Relaxed structures: CdSe/Cd0.625Mg0.375Se on Zn0.125Cd0.875Se(001)

Each layer is strained to the substrate's lattice, and an alloy is one quasirandom cell.

Bulk Cd0.625Mg0.375Se, strained in its (001) plane (10 Cd, 6 Mg and 16 Se atoms), relaxed in r2SCAN+rVV10:
32
Lattice="8.5659 0 0 0 8.5659 0 0 0 12.0598" pbc="T T T"
Cd 4.294 0 0.711
Cd 8.56 0 0.714
Mg 4.282 4.284 0.743
Cd 8.555 4.283 0.733
Se 2.183 4.283 2.217
Se 6.369 4.283 2.229
Se 2.143 0 2.256
Se 6.428 0 2.278
Cd 2.153 2.153 3.798
Cd 6.414 2.157 3.798
Cd 2.153 6.413 3.798
Cd 6.414 6.409 3.798
Se 8.563 2.194 5.336
Se 8.563 6.372 5.336
Se 4.287 2.141 5.376
Se 4.287 6.424 5.376
Mg 4.31 -0.001 6.796
Cd 8.535 0 6.825
Mg 4.311 4.283 6.796
Mg 8.56 4.283 6.829
Se 2.159 4.283 8.199
Se 2.199 0 8.255
Se 6.425 4.283 8.282
Se 6.359 0 8.353
Cd 2.161 2.158 9.781
Mg 6.398 2.167 9.759
Cd 2.161 6.407 9.781
Mg 6.399 6.401 9.759
Se 8.511 2.146 11.227
Se 8.512 6.42 11.227
Se 4.335 2.204 11.296
Se 4.336 6.363 11.295

A superlattice of the two layers (41 Cd, 7 Mg and 48 Se atoms), relaxed in r2SCAN:
96
Lattice="8.5659 0 0 0 8.5659 0 0 0 36.6835" pbc="T T T"
Cd 0.002 0 0.798
Cd 4.279 0 0.811
Cd 0.003 4.283 0.812
Cd 4.28 4.283 0.817
Se 2.136 0 2.356
Se 6.428 0 2.35
Se 2.139 4.283 2.365
Se 6.426 4.283 2.358
Cd 2.14 2.139 3.904
Cd 6.426 2.14 3.9
Cd 2.14 6.426 3.904
Cd 6.426 6.426 3.9
Se 4.284 2.14 5.446
Se 8.565 2.141 5.449
Se 4.284 6.426 5.446
Se 8.565 6.425 5.449
Cd 0 0 6.993
Cd 4.283 0 6.992
Cd 0 4.283 6.992
Cd 4.283 4.283 6.99
Se 2.141 0 8.538
Se 6.424 0 8.539
Se 2.141 4.283 8.539
Se 6.424 4.283 8.539
Cd 2.14 2.141 10.083
Cd 6.426 2.141 10.083
Cd 2.14 6.425 10.083
Cd 6.426 6.425 10.083
Se 0 2.138 11.635
Se 4.283 2.139 11.63
Se 0 6.429 11.635
Se 4.283 6.427 11.63
Cd -0.001 0 13.19
Cd 4.283 0 13.179
Cd 4.283 4.283 13.171
Cd 8.565 4.283 13.175
Se 2.147 0 14.734
Se 6.418 0 14.736
Se 2.143 4.283 14.719
Se 6.422 4.283 14.721
Cd 2.156 2.147 16.272
Cd 6.41 2.148 16.275
Cd 2.155 6.419 16.272
Cd 6.41 6.418 16.275
Se 0.001 2.142 17.804
Se 4.281 2.195 17.848
Se 0.001 6.423 17.804
Se 4.281 6.371 17.848
Cd 0.003 0 19.344
Cd 4.282 0 19.327
Mg 4.276 4.283 19.336
Cd 0 4.283 19.352
Se 2.2 4.283 20.832
Se 6.36 4.283 20.816
Se 2.147 0 20.893
Se 6.421 0 20.881
Cd 2.158 2.159 22.414
Cd 6.407 2.161 22.395
Cd 2.158 6.407 22.414
Cd 6.407 6.405 22.395
Se 8.555 2.201 23.934
Se 8.555 6.365 23.934
Se 4.293 2.144 23.989
Se 4.293 6.421 23.988
Mg 4.311 0 25.389
Cd 8.533 0 25.411
Mg 4.312 4.283 25.399
Mg 8.544 4.283 25.419
Se 2.202 0 26.834
Se 2.15 4.283 26.773
Se 6.357 0 26.937
Se 6.422 4.283 26.874
Mg 6.404 2.161 28.331
Mg 6.404 6.405 28.331
Cd 2.165 2.161 28.354
Cd 2.165 6.405 28.353
Se 8.51 2.146 29.788
Se 8.511 6.419 29.788
Se 4.344 2.208 29.858
Se 4.345 6.358 29.858
Cd 4.299 0 31.322
Cd 8.557 0 31.328
Cd 8.551 4.283 31.349
Mg 4.288 4.283 31.358
Se 2.186 4.283 32.817
Se 6.368 4.283 32.847
Se 2.145 0 32.854
Se 6.428 0 32.889
Cd 2.146 2.152 34.389
Cd 6.42 2.154 34.409
Cd 2.146 6.414 34.389
Cd 6.419 6.411 34.409
Se 0.006 2.148 35.939
Se 0.006 6.418 35.939
Se 4.276 2.144 35.953
Se 4.276 6.422 35.953
